Relaxed structures from a DFT study of Sb on Si's site at the coherent twin boundary on (111) in Si (Fd-3m)

They can include metastable forms, forms that only their symmetry keeps from distorting, and reference structures, such as a clean host or a free molecule. Many lattices were held, and may come from another functional. Learned potentials proposed many of the starting structures, and made any amorphous part.

A periodic cell with the fault and a point defect at one site (1 Sb and 287 Si atoms), relaxed in r2SCAN:
288
Lattice="11.54 -6.6626 0 0 13.3252 0 0 0 37.7229" pbc="T T T"
Si 9.613 -3.331 2.334
Si 3.846 -0.039 2.306
Si 7.699 -0.004 2.332
Si 11.538 0.002 2.334
Si 9.619 3.332 2.334
Si 1.889 3.351 2.306
Si 5.803 3.351 2.306
Si 3.846 6.67 2.332
Si 7.695 6.665 2.334
Si 11.533 6.659 2.332
Si 1.922 9.991 2.334
Si 5.77 9.991 2.334
Si 3.846 2.221 2.921
Si 7.693 -4.442 3.121
Si 11.532 -4.448 3.117
Si 5.779 -1.113 3.117
Si 9.62 -1.113 3.123
Si 7.7 2.214 3.117
Si 1.925 5.562 3.117
Si 5.767 5.562 3.117
Si 9.612 5.55 3.123
Si 0 8.884 3.121
Si 3.846 8.888 3.123
Si 1.913 12.212 3.117
Si 7.693 -4.442 5.477
Si 11.492 -4.431 5.473
Si 5.784 -1.157 5.473
Si 9.617 -1.111 5.478
Sb 3.846 2.221 5.483
Si 7.74 2.231 5.473
Si 1.89 5.588 5.473
Si 5.802 5.588 5.473
Si 9.615 5.552 5.478
Si -0.001 8.883 5.477
Si 3.846 8.885 5.478
Si 1.908 12.169 5.473
Si 7.711 -2.236 6.272
Si 11.536 -2.218 6.275
Si 1.755 1.013 6.335
Si 5.938 1.014 6.335
Si 9.638 1.103 6.272
Si 7.697 4.444 6.275
Si 11.522 4.427 6.272
Si 3.846 4.636 6.335
Si 1.919 7.796 6.272
Si 5.774 7.796 6.272
Si 9.595 7.765 6.272
Si 3.846 11.1 6.275
Si 7.695 -2.224 8.626
Si 11.533 -2.217 8.627
Si 9.62 1.11 8.626
Si 7.699 4.445 8.627
Si 11.538 4.439 8.626
Si 1.921 7.775 8.626
Si 5.771 7.775 8.626
Si 9.613 7.773 8.626
Si 3.846 11.096 8.627
Si 1.907 1.101 8.669
Si 5.785 1.101 8.67
Si 3.846 4.46 8.669
Si 5.772 -3.332 9.414
Si 9.615 -3.334 9.414
Si 3.846 -0.011 9.414
Si 7.712 -0.011 9.431
Si 1.914 3.336 9.414
Si 5.778 3.336 9.414
Si 9.618 3.329 9.414
Si 0.001 6.664 9.414
Si 3.846 6.684 9.431
Si 7.692 6.664 9.414
Si 11.521 6.652 9.431
Si 1.921 9.993 9.414
Si 5.771 -3.331 11.788
Si 9.617 -3.333 11.787
Si 3.847 -0.002 11.788
Si 7.7 -0.005 11.8
Si 1.922 3.331 11.788
Si 5.771 3.331 11.789
Si 9.616 3.329 11.787
Si 0.001 6.662 11.788
Si 3.847 6.67 11.799
Si 7.692 6.662 11.787
Si 11.533 6.658 11.8
Si 1.923 9.995 11.787
Si 7.695 -2.225 12.577
Si 1.921 1.109 12.571
Si 5.772 1.109 12.571
Si 9.621 1.11 12.577
Si -0.001 4.442 12.573
Si 3.846 4.444 12.571
Si 7.694 4.442 12.573
Si 11.538 4.437 12.577
Si 1.921 7.776 12.577
Si 5.772 7.776 12.577
Si 9.612 7.773 12.577
Si 3.846 11.103 12.573
Si 9.615 -5.552 14.93
Si 3.847 -2.221 14.926
Si 7.694 -2.223 14.93
Si 1.923 1.11 14.926
Si 5.77 1.11 14.926
Si 9.618 1.11 14.93
Si 0 4.441 14.926
Si 3.847 4.441 14.926
Si 7.693 4.441 14.926
Si 1.922 7.774 14.93
Si 5.771 7.774 14.93
Si -0.001 11.102 14.93
Si 7.693 -4.442 15.715
Si 1.923 -1.111 15.709
Si 5.77 -1.111 15.709
Si 9.617 -1.111 15.71
Si 0 2.22 15.709
Si 3.847 2.22 15.709
Si 7.693 2.22 15.709
Si 1.923 5.552 15.709
Si 5.77 5.552 15.709
Si 9.616 5.551 15.71
Si 0 8.883 15.715
Si 3.847 8.883 15.71
Si 7.693 -4.442 18.068
Si 1.923 -1.111 18.064
Si 5.77 -1.111 18.064
Si 9.617 -1.111 18.065
Si 0 2.22 18.064
Si 3.847 2.22 18.064
Si 7.693 2.22 18.064
Si 1.924 5.551 18.064
Si 5.77 5.551 18.064
Si 9.616 5.551 18.065
Si 0 8.883 18.068
Si 3.847 8.883 18.065
Si 5.77 -3.332 18.849
Si 9.617 -3.332 18.849
Si 0 -0.001 18.848
Si 3.847 -0.001 18.848
Si 7.693 -0.001 18.848
Si 1.923 3.33 18.848
Si 5.77 3.33 18.848
Si 9.616 3.331 18.849
Si 0 6.661 18.849
Si 3.847 6.662 18.848
Si 7.693 6.661 18.849
Si 1.924 9.994 18.849
Si 5.77 -3.332 21.204
Si 9.617 -3.332 21.204
Si 0 -0.001 21.203
Si 3.847 -0.001 21.203
Si 7.693 -0.001 21.203
Si 1.923 3.331 21.203
Si 5.77 3.331 21.203
Si 9.616 3.331 21.204
Si 0 6.662 21.204
Si 3.847 6.662 21.203
Si 7.693 6.662 21.204
Si 1.924 9.993 21.204
Si 9.617 -5.553 21.987
Si 3.847 -2.221 21.988
Si 7.693 -2.222 21.987
Si 1.923 1.11 21.987
Si 5.77 1.11 21.987
Si 9.617 1.11 21.987
Si 0 4.441 21.988
Si 3.847 4.441 21.987
Si 7.693 4.441 21.988
Si 1.924 7.772 21.987
Si 5.77 7.772 21.987
Si 0 11.104 21.987
Si 9.617 -5.553 24.342
Si 3.847 -2.222 24.342
Si 7.693 -2.221 24.342
Si 1.923 1.11 24.342
Si 5.77 1.11 24.342
Si 9.617 1.11 24.342
Si 0 4.441 24.342
Si 3.847 4.441 24.342
Si 7.693 4.441 24.342
Si 1.924 7.772 24.342
Si 5.77 7.772 24.342
Si 0 11.104 24.342
Si 7.693 -4.442 25.125
Si 1.924 -1.111 25.125
Si 5.77 -1.111 25.125
Si 9.617 -1.111 25.125
Si 0 2.22 25.125
Si 3.847 2.22 25.125
Si 7.693 2.22 25.125
Si 1.923 5.551 25.125
Si 5.77 5.551 25.125
Si 9.617 5.552 25.125
Si 0 8.883 25.125
Si 3.847 8.883 25.125
Si 7.693 -4.442 27.478
Si 1.924 -1.111 27.478
Si 5.77 -1.111 27.478
Si 9.617 -1.111 27.478
Si 0 2.221 27.478
Si 3.847 2.22 27.478
Si 7.693 2.221 27.478
Si 1.923 5.552 27.478
Si 5.77 5.551 27.478
Si 9.617 5.552 27.478
Si 0 8.883 27.478
Si 3.847 8.883 27.478
Si 5.77 -3.332 28.265
Si 9.617 -3.332 28.265
Si 0.001 0 28.264
Si 3.847 0 28.265
Si 7.693 0 28.264
Si 1.924 3.331 28.265
Si 5.77 3.331 28.265
Si 9.617 3.331 28.265
Si 0 6.662 28.265
Si 3.847 6.662 28.264
Si 7.693 6.662 28.265
Si 1.923 9.993 28.265
Si 5.77 -3.332 30.639
Si 9.616 -3.331 30.638
Si 0.001 0 30.637
Si 3.847 -0.001 30.639
Si 7.692 0 30.637
Si 1.923 3.331 30.639
Si 5.77 3.331 30.639
Si 9.617 3.331 30.639
Si 0 6.663 30.639
Si 3.847 6.661 30.637
Si 7.694 6.662 30.639
Si 1.923 9.993 30.639
Si 7.693 -4.442 31.425
Si 1.923 -1.111 31.424
Si 5.77 -1.111 31.424
Si 9.615 -1.11 31.423
Si 0 2.22 31.424
Si 3.847 2.22 31.426
Si 7.694 2.22 31.424
Si 1.923 5.552 31.424
Si 5.77 5.552 31.424
Si 9.618 5.553 31.423
Si 0 8.883 31.425
Si 3.847 8.881 31.423
Si 7.693 -4.442 33.779
Si 11.539 -4.442 33.777
Si 5.77 -1.112 33.777
Si 9.614 -1.109 33.775
Si 3.846 2.221 33.779
Si 7.694 2.221 33.777
Si 1.922 5.553 33.777
Si 5.771 5.553 33.777
Si 9.619 5.554 33.775
Si 0 8.883 33.779
Si 3.847 8.88 33.775
Si 1.923 12.214 33.777
Si 9.616 -5.552 34.562
Si 7.693 -2.221 34.562
Si 11.536 -2.219 34.553
Si 1.922 1.11 34.559
Si 5.771 1.11 34.559
Si 9.617 1.111 34.562
Si 3.846 4.443 34.559
Si 7.697 4.444 34.553
Si 1.923 7.773 34.562
Si 5.77 7.773 34.562
Si 0 11.104 34.562
Si 3.847 11.1 34.554
Si 9.616 -5.552 36.917
Si 7.693 -2.221 36.917
Si 11.53 -2.215 36.905
Si 1.92 1.109 36.915
Si 5.773 1.108 36.914
Si 9.617 1.111 36.917
Si 3.846 4.446 36.914
Si 7.703 4.448 36.905
Si 1.922 7.773 36.917
Si 5.77 7.773 36.917
Si 0 11.104 36.917
Si 3.846 11.093 36.905
Si 5.77 -3.332 37.701
Si 9.615 -3.331 37.701
Si 3.846 -0.012 37.678
Si 7.695 -0.001 37.7
Si 1.913 3.337 37.677
Si 5.78 3.337 37.677
Si 9.617 3.331 37.701
Si -0.001 6.663 37.701
Si 3.846 6.665 37.7
Si 7.693 6.664 37.701
Si 11.537 6.661 37.7
Si 1.922 9.993 37.701

A periodic cell with the fault and a point defect at one site (1 Sb and 287 Si atoms), relaxed in r2SCAN:
288
Lattice="11.54 -6.6626 0 0 13.3252 0 0 0 37.7229" pbc="T T T"
Si 9.595 -3.324 2.334
Si 3.847 -0.194 2.272
Si 7.698 -0.003 2.332
Si 11.523 0.015 2.334
Si 9.639 3.339 2.334
Si 1.755 3.428 2.271
Si 5.938 3.428 2.272
Si 3.847 6.667 2.332
Si 7.711 6.677 2.334
Si 11.536 6.66 2.332
Si 1.919 9.971 2.334
Si 5.774 9.971 2.334
Si 11.492 -4.452 3.133
Si 7.693 -4.442 3.129
Si 5.803 -1.147 3.133
Si 9.616 -1.111 3.127
Sb 3.846 2.221 3.123
Si 7.741 2.21 3.133
Si 1.909 5.598 3.134
Si 5.785 5.598 3.133
Si 9.617 5.553 3.128
Si 0 8.883 3.129
Si 3.846 8.883 3.128
Si 1.891 12.179 3.133
Si 7.694 -4.442 5.484
Si 11.533 -4.435 5.489
Si 5.768 -1.12 5.489
Si 9.613 -1.108 5.483
Si 7.701 2.228 5.489
Si 1.915 5.555 5.489
Si 5.78 5.554 5.489
Si 9.622 5.555 5.483
Si 0 8.884 5.484
Si 3.847 8.878 5.483
Si 1.926 12.205 5.489
Si 3.848 2.221 5.685
Si 7.696 -2.224 6.271
Si 11.534 -2.217 6.273
Si 1.89 1.091 6.299
Si 5.804 1.091 6.3
Si 9.62 1.11 6.271
Si 7.701 4.445 6.273
Si 11.539 4.439 6.271
Si 3.847 4.48 6.299
Si 1.922 7.776 6.271
Si 5.771 7.776 6.271
Si 9.614 7.773 6.271
Si 3.847 11.096 6.272
Si 9.617 -5.553 8.625
Si 7.695 -2.222 8.625
Si 11.538 -2.22 8.626
Si 1.913 1.104 8.648
Si 5.782 1.104 8.649
Si 9.619 1.11 8.625
Si 7.697 4.443 8.626
Si 3.848 4.455 8.648
Si 1.924 7.774 8.625
Si 5.771 7.774 8.625
Si 0 11.103 8.625
Si 3.847 11.101 8.626
Si 5.772 -3.332 9.411
Si 9.617 -3.332 9.411
Si 3.848 -0.004 9.413
Si 7.705 -0.007 9.423
Si 1.921 3.333 9.413
Si 5.774 3.333 9.413
Si 9.618 3.33 9.411
Si 0.001 6.663 9.411
Si 3.848 6.675 9.423
Si 7.694 6.663 9.411
Si 11.53 6.656 9.423
Si 1.923 9.994 9.411
Si 5.771 -3.332 11.785
Si 9.618 -3.332 11.785
Si 3.848 -0.001 11.786
Si 7.698 -0.002 11.793
Si 1.923 3.332 11.787
Si 5.773 3.332 11.787
Si 9.618 3.331 11.785
Si 0.001 6.663 11.785
Si 3.848 6.667 11.793
Si 7.694 6.663 11.785
Si 11.537 6.66 11.793
Si 1.924 9.994 11.785
Si 9.616 -5.552 12.574
Si 3.848 -2.222 12.571
Si 7.695 -2.223 12.574
Si 1.924 1.11 12.571
Si 5.772 1.11 12.571
Si 9.62 1.111 12.574
Si 0 4.442 12.571
Si 3.848 4.442 12.571
Si 7.696 4.442 12.572
Si 1.923 7.774 12.574
Si 5.773 7.774 12.574
Si 0.001 11.102 12.574
Si 9.617 -5.552 14.927
Si 3.848 -2.222 14.925
Si 7.694 -2.222 14.927
Si 1.925 1.11 14.925
Si 5.771 1.11 14.924
Si 9.619 1.111 14.927
Si 0 4.442 14.925
Si 3.848 4.442 14.925
Si 7.695 4.442 14.925
Si 1.923 7.773 14.927
Si 5.772 7.773 14.927
Si 0.001 11.103 14.927
Si 7.694 -4.442 15.712
Si 1.925 -1.111 15.708
Si 5.771 -1.111 15.708
Si 9.617 -1.11 15.709
Si 0.001 2.221 15.708
Si 3.848 2.221 15.708
Si 7.694 2.221 15.708
Si 1.924 5.552 15.708
Si 5.771 5.552 15.708
Si 9.618 5.552 15.709
Si 0.001 8.883 15.712
Si 3.848 8.883 15.709
Si 7.694 -4.442 18.066
Si 1.924 -1.111 18.063
Si 5.77 -1.111 18.063
Si 9.617 -1.111 18.064
Si 0.001 2.221 18.063
Si 3.847 2.221 18.063
Si 7.694 2.221 18.063
Si 1.924 5.552 18.063
Si 5.771 5.552 18.063
Si 9.617 5.552 18.064
Si 0.001 8.883 18.066
Si 3.847 8.883 18.064
Si 5.77 -3.331 18.848
Si 9.618 -3.331 18.848
Si 0.001 0 18.847
Si 3.847 0 18.847
Si 7.694 0 18.847
Si 1.924 3.331 18.847
Si 5.771 3.331 18.847
Si 9.617 3.331 18.848
Si 0.001 6.662 18.848
Si 3.847 6.662 18.847
Si 7.694 6.662 18.848
Si 1.924 9.994 18.848
Si 5.77 -3.331 21.203
Si 9.617 -3.332 21.203
Si 0 0 21.202
Si 3.847 0 21.202
Si 7.693 0 21.202
Si 1.923 3.331 21.202
Si 5.77 3.331 21.202
Si 9.616 3.331 21.203
Si 0 6.662 21.203
Si 3.847 6.663 21.202
Si 7.693 6.662 21.203
Si 1.923 9.994 21.203
Si 9.617 -5.552 21.987
Si 3.847 -2.221 21.986
Si 7.694 -2.221 21.987
Si 1.923 1.11 21.986
Si 5.77 1.11 21.986
Si 9.617 1.11 21.987
Si 0 4.441 21.987
Si 3.847 4.442 21.986
Si 7.693 4.441 21.987
Si 1.923 7.773 21.987
Si 5.77 7.773 21.987
Si 0 11.104 21.987
Si 9.616 -5.553 24.342
Si 3.846 -2.221 24.341
Si 7.693 -2.221 24.341
Si 1.923 1.11 24.341
Si 5.769 1.11 24.341
Si 9.616 1.11 24.342
Si 0 4.441 24.341
Si 3.846 4.442 24.341
Si 7.692 4.441 24.341
Si 1.923 7.773 24.342
Si 5.769 7.773 24.342
Si -0.001 11.104 24.342
Si 7.693 -4.442 25.125
Si 1.923 -1.111 25.124
Si 5.769 -1.111 25.124
Si 9.616 -1.111 25.125
Si -0.001 2.221 25.124
Si 3.846 2.221 25.125
Si 7.693 2.221 25.125
Si 1.923 5.552 25.125
Si 5.769 5.552 25.125
Si 9.616 5.552 25.125
Si -0.001 8.883 25.125
Si 3.846 8.884 25.125
Si 7.692 -4.442 27.478
Si 1.922 -1.11 27.477
Si 5.768 -1.11 27.477
Si 9.616 -1.111 27.478
Si -0.001 2.221 27.477
Si 3.845 2.221 27.478
Si 7.691 2.221 27.477
Si 11.538 2.221 27.478
Si 1.922 5.552 27.477
Si 5.768 5.552 27.478
Si 9.615 5.552 27.478
Si 3.845 8.884 27.478
Si 11.539 -6.663 28.262
Si 5.769 -3.331 28.264
Si 9.616 -3.332 28.264
Si 3.845 0 28.265
Si 7.692 0 28.262
Si 1.922 3.331 28.265
Si 5.768 3.331 28.265
Si 9.615 3.331 28.265
Si -0.001 6.663 28.264
Si 3.845 6.663 28.262
Si 7.691 6.663 28.265
Si 1.921 9.994 28.264
Si 5.769 -3.331 30.638
Si 9.615 -3.332 30.638
Si -0.001 0 30.635
Si 3.845 0 30.639
Si 7.691 0 30.635
Si 1.922 3.331 30.639
Si 5.768 3.331 30.639
Si 9.615 3.331 30.638
Si -0.001 6.663 30.638
Si 3.845 6.662 30.635
Si 7.691 6.663 30.638
Si 1.921 9.994 30.638
Si 7.692 -4.442 31.425
Si 1.921 -1.11 31.423
Si 5.769 -1.11 31.423
Si 9.613 -1.109 31.42
Si -0.001 2.22 31.424
Si 3.845 2.221 31.427
Si 7.691 2.22 31.424
Si 11.538 2.221 31.425
Si 1.923 5.552 31.424
Si 5.767 5.552 31.424
Si 9.617 5.553 31.42
Si 3.845 8.881 31.42
Si 7.692 -4.442 33.778
Si 11.538 -4.442 33.776
Si 5.77 -1.112 33.776
Si 9.61 -1.107 33.771
Si 3.846 2.221 33.781
Si 7.694 2.221 33.777
Si 11.539 2.221 33.778
Si 1.921 5.553 33.777
Si 5.77 5.553 33.777
Si 9.621 5.555 33.771
Si 3.846 8.877 33.771
Si 1.922 12.213 33.776
Si 11.532 -2.217 34.547
Si 7.699 4.445 34.547
Si 3.846 11.096 34.547
Si 9.616 -5.552 34.56
Si 7.692 -2.221 34.56
Si 1.922 1.11 34.559
Si 5.77 1.11 34.56
Si 9.616 1.111 34.56
Si 3.845 4.442 34.56
Si 1.922 7.773 34.56
Si 5.769 7.773 34.56
Si -0.001 11.104 34.56
Si 9.614 -5.551 36.915
Si 7.693 -2.224 36.915
Si 11.521 -2.21 36.897
Si 1.914 1.105 36.916
Si 5.779 1.105 36.916
Si 9.618 1.112 36.915
Si 3.846 4.452 36.916
Si 7.711 4.452 36.897
Si 1.92 7.774 36.915
Si 5.771 7.774 36.915
Si -0.001 11.102 36.915
Si 3.846 11.083 36.897
Si 5.771 -3.333 37.701
Si 9.614 -3.332 37.701
Si 3.846 -0.019 37.658
Si 7.7 -0.005 37.701
Si 11.539 0.002 37.701
Si 1.906 3.341 37.657
Si 5.785 3.34 37.658
Si 9.618 3.331 37.701
Si 3.846 6.671 37.701
Si 7.693 6.665 37.701
Si 11.533 6.659 37.701
Si 1.921 9.992 37.701

A periodic cell with the fault and a point defect at one site (1 Sb and 287 Si atoms), relaxed in r2SCAN:
288
Lattice="11.54 -6.6626 0 0 13.3252 0 0 0 37.7229" pbc="T T T"
Si 5.766 -3.328 2.342
Si 9.608 -3.328 2.348
Si 3.854 0.007 2.348
Si 7.694 0 2.344
Si 1.933 3.334 2.348
Si 5.775 3.334 2.342
Si 9.619 3.323 2.348
Si 0 6.657 2.342
Si 3.847 6.663 2.344
Si 7.687 6.67 2.348
Si 1.921 9.985 2.348
Si 0 0 2.545
Si 7.687 -4.437 3.132
Si 5.773 -1.11 3.131
Si 9.616 -1.107 3.131
Si 3.854 2.225 3.132
Si 7.692 2.219 3.131
Si 1.925 5.555 3.131
Si 5.767 5.552 3.131
Si 0 8.876 3.132
Si 3.849 8.882 3.131
Si 1.958 -1.129 3.16
Si 0 2.26 3.159
Si 9.583 5.533 3.16
Si 7.691 -4.44 5.488
Si 1.935 -1.117 5.511
Si 5.771 -1.11 5.487
Si 9.616 -1.11 5.487
Si 0 2.234 5.51
Si 3.85 2.223 5.488
Si 7.693 2.22 5.487
Si 9.606 5.546 5.511
Si 1.924 5.553 5.487
Si 5.769 5.552 5.487
Si 0 8.881 5.488
Si 3.847 8.883 5.487
Si 9.614 -5.55 6.272
Si 3.858 -2.227 6.282
Si 7.694 -2.22 6.27
Si 1.927 1.113 6.272
Si 5.771 1.11 6.27
Si 9.616 1.11 6.27
Si 3.847 4.443 6.27
Si 7.683 4.436 6.282
Si 0 4.454 6.282
Si 1.924 7.773 6.27
Si 5.77 7.773 6.27
Si 0 11.101 6.272
Si 9.616 -5.551 8.625
Si 3.851 -2.223 8.632
Si 7.694 -2.221 8.624
Si 1.925 1.111 8.625
Si 5.771 1.11 8.624
Si 9.617 1.11 8.624
Si 0 4.446 8.632
Si 3.847 4.442 8.624
Si 7.69 4.44 8.632
Si 1.924 7.773 8.624
Si 5.77 7.773 8.624
Si 0 11.103 8.625
Si 5.773 -3.333 9.414
Si 9.617 -3.33 9.411
Si 0 0 9.408
Si 3.848 0 9.411
Si 7.694 0 9.41
Si 1.924 3.332 9.411
Si 5.768 3.33 9.414
Si 9.616 3.331 9.411
Si 0 6.666 9.414
Si 3.847 6.663 9.41
Si 7.693 6.662 9.411
Si 1.925 9.993 9.411
Si 5.771 -3.332 11.787
Si 9.617 -3.331 11.784
Si 0.001 0 11.782
Si 3.848 0 11.784
Si 7.694 0 11.784
Si 1.924 3.331 11.784
Si 5.77 3.331 11.787
Si 9.617 3.331 11.784
Si 0.001 6.663 11.787
Si 3.847 6.662 11.784
Si 7.693 6.663 11.784
Si 1.924 9.993 11.784
Si 9.617 -5.553 12.57
Si 3.847 -2.221 12.57
Si 7.694 -2.221 12.572
Si 1.924 1.11 12.57
Si 5.771 1.11 12.572
Si 9.617 1.11 12.572
Si 0.001 4.441 12.571
Si 3.847 4.442 12.572
Si 7.694 4.442 12.571
Si 1.924 7.773 12.572
Si 5.77 7.772 12.572
Si 0.001 11.104 12.57
Si 9.617 -5.552 14.923
Si 3.847 -2.221 14.924
Si 7.694 -2.221 14.924
Si 1.924 1.11 14.923
Si 5.771 1.11 14.925
Si 9.617 1.11 14.924
Si 0.001 4.441 14.924
Si 3.847 4.442 14.925
Si 7.694 4.441 14.924
Si 1.924 7.772 14.925
Si 5.77 7.773 14.924
Si 0.001 11.104 14.923
Si 7.694 -4.442 15.707
Si 1.924 -1.111 15.707
Si 5.77 -1.111 15.707
Si 9.617 -1.111 15.708
Si 0.001 2.22 15.707
Si 3.847 2.22 15.707
Si 7.694 2.221 15.707
Si 1.924 5.552 15.708
Si 5.771 5.552 15.708
Si 9.617 5.552 15.707
Si 0 8.883 15.707
Si 3.847 8.883 15.708
Si 7.694 -4.442 18.062
Si 1.924 -1.11 18.062
Si 5.77 -1.11 18.062
Si 9.617 -1.11 18.062
Si 0 2.221 18.062
Si 3.847 2.221 18.062
Si 7.694 2.221 18.062
Si 1.924 5.552 18.062
Si 5.77 5.552 18.062
Si 9.617 5.552 18.062
Si 0 8.883 18.062
Si 3.847 8.884 18.062
Si 5.77 -3.331 18.846
Si 9.617 -3.332 18.846
Si 0 0 18.846
Si 3.847 0 18.846
Si 7.694 0 18.846
Si 1.924 3.331 18.846
Si 5.771 3.331 18.846
Si 9.617 3.331 18.846
Si 0 6.662 18.846
Si 3.847 6.663 18.846
Si 7.694 6.663 18.846
Si 1.924 9.994 18.846
Si 5.77 -3.331 21.201
Si 9.617 -3.331 21.201
Si 0 0 21.201
Si 3.847 0 21.201
Si 7.694 0 21.201
Si 1.923 3.331 21.201
Si 5.77 3.332 21.201
Si 9.617 3.332 21.201
Si 0 6.663 21.201
Si 3.847 6.663 21.201
Si 7.694 6.663 21.201
Si 1.924 9.994 21.201
Si 9.617 -5.552 21.985
Si 3.847 -2.221 21.985
Si 7.694 -2.221 21.985
Si 1.924 1.111 21.985
Si 5.77 1.111 21.985
Si 9.617 1.111 21.985
Si 0 4.442 21.985
Si 3.847 4.442 21.985
Si 7.694 4.442 21.985
Si 1.924 7.773 21.985
Si 5.77 7.773 21.985
Si 0 11.104 21.985
Si 9.617 -5.552 24.34
Si 3.847 -2.22 24.34
Si 7.693 -2.221 24.339
Si 1.923 1.111 24.34
Si 5.77 1.111 24.339
Si 9.617 1.111 24.339
Si 0 4.442 24.34
Si 3.847 4.442 24.339
Si 7.694 4.442 24.34
Si 1.923 7.774 24.339
Si 5.77 7.774 24.339
Si 0 11.105 24.34
Si 7.693 -4.441 25.123
Si 1.923 -1.11 25.124
Si 5.77 -1.11 25.122
Si 9.616 -1.11 25.122
Si 0 2.221 25.124
Si 3.847 2.221 25.123
Si 7.694 2.221 25.122
Si 1.924 5.553 25.122
Si 5.77 5.553 25.122
Si 9.617 5.553 25.124
Si 0 8.884 25.123
Si 3.846 8.884 25.122
Si 7.693 -4.441 27.476
Si 1.923 -1.109 27.477
Si 5.77 -1.109 27.475
Si 9.616 -1.11 27.475
Si 0 2.221 27.477
Si 3.847 2.221 27.476
Si 7.694 2.221 27.475
Si 1.924 5.552 27.475
Si 5.77 5.554 27.475
Si 9.617 5.553 27.477
Si 0 8.884 27.476
Si 3.846 8.884 27.475
Si 5.768 -3.33 28.258
Si 9.617 -3.33 28.262
Si 0 0.001 28.266
Si 3.847 0.001 28.262
Si 7.693 0.001 28.263
Si 1.923 3.332 28.262
Si 5.771 3.333 28.258
Si 9.616 3.332 28.262
Si 0 6.662 28.258
Si 3.847 6.663 28.263
Si 7.693 6.663 28.262
Si 1.923 9.995 28.262
Si 5.764 -3.328 30.63
Si 9.615 -3.33 30.636
Si 0 0 30.64
Si 3.848 0.001 30.636
Si 7.693 0.001 30.636
Si 1.925 3.333 30.636
Si 5.775 3.335 30.63
Si 9.616 3.331 30.636
Si 0 6.657 30.63
Si 3.847 6.663 30.636
Si 7.692 6.664 30.635
Si 1.923 9.993 30.636
Si 7.686 -4.437 31.409
Si 1.924 -1.11 31.421
Si 5.77 -1.109 31.422
Si 9.616 -1.11 31.422
Si 0 2.222 31.421
Si 3.854 2.225 31.41
Si 7.694 2.221 31.422
Si 1.924 5.553 31.422
Si 5.77 5.553 31.422
Si 9.616 5.552 31.421
Si 0 8.876 31.409
Si 3.846 8.884 31.422
Si 7.675 -4.431 33.758
Si 1.932 -1.116 33.776
Si 5.772 -1.109 33.775
Si 9.614 -1.109 33.775
Si 0 2.232 33.776
Si 3.865 2.232 33.758
Si 7.694 2.219 33.775
Si 9.608 5.547 33.776
Si 1.926 5.553 33.775
Si 5.768 5.554 33.775
Si 0 8.863 33.758
Si 3.846 8.881 33.775
Si 9.6 -5.542 34.516
Si 1.939 1.12 34.517
Si 0 11.086 34.517
Si 3.854 -2.225 34.56
Si 7.693 -2.218 34.56
Si 5.772 1.11 34.56
Si 9.615 1.109 34.56
Si 3.847 4.445 34.56
Si 7.687 4.438 34.56
Si 0 4.45 34.559
Si 1.925 7.772 34.56
Si 5.768 7.773 34.56
Si 9.449 -5.455 36.853
Si 3.851 -2.223 36.914
Si 7.676 -2.206 36.916
Si 5.792 1.118 36.916
Si 9.612 1.088 36.916
Si 2.092 1.208 36.854
Si 0 4.447 36.914
Si 7.69 4.44 36.914
Si 3.865 4.457 36.916
Si 1.928 7.751 36.916
Si 5.748 7.781 36.916
Si 0 10.911 36.854
Si 5.769 -3.331 37.71
Si 9.603 -3.285 37.715
Sb 0 0 37.705
Si 3.895 -0.01 37.715
Si 7.694 0 37.711
Si 5.771 3.332 37.71
Si 9.584 3.295 37.715
Si 1.938 3.378 37.715
Si 0 6.662 37.71
Si 3.847 6.663 37.711
Si 7.646 6.653 37.715
Si 1.956 9.959 37.715
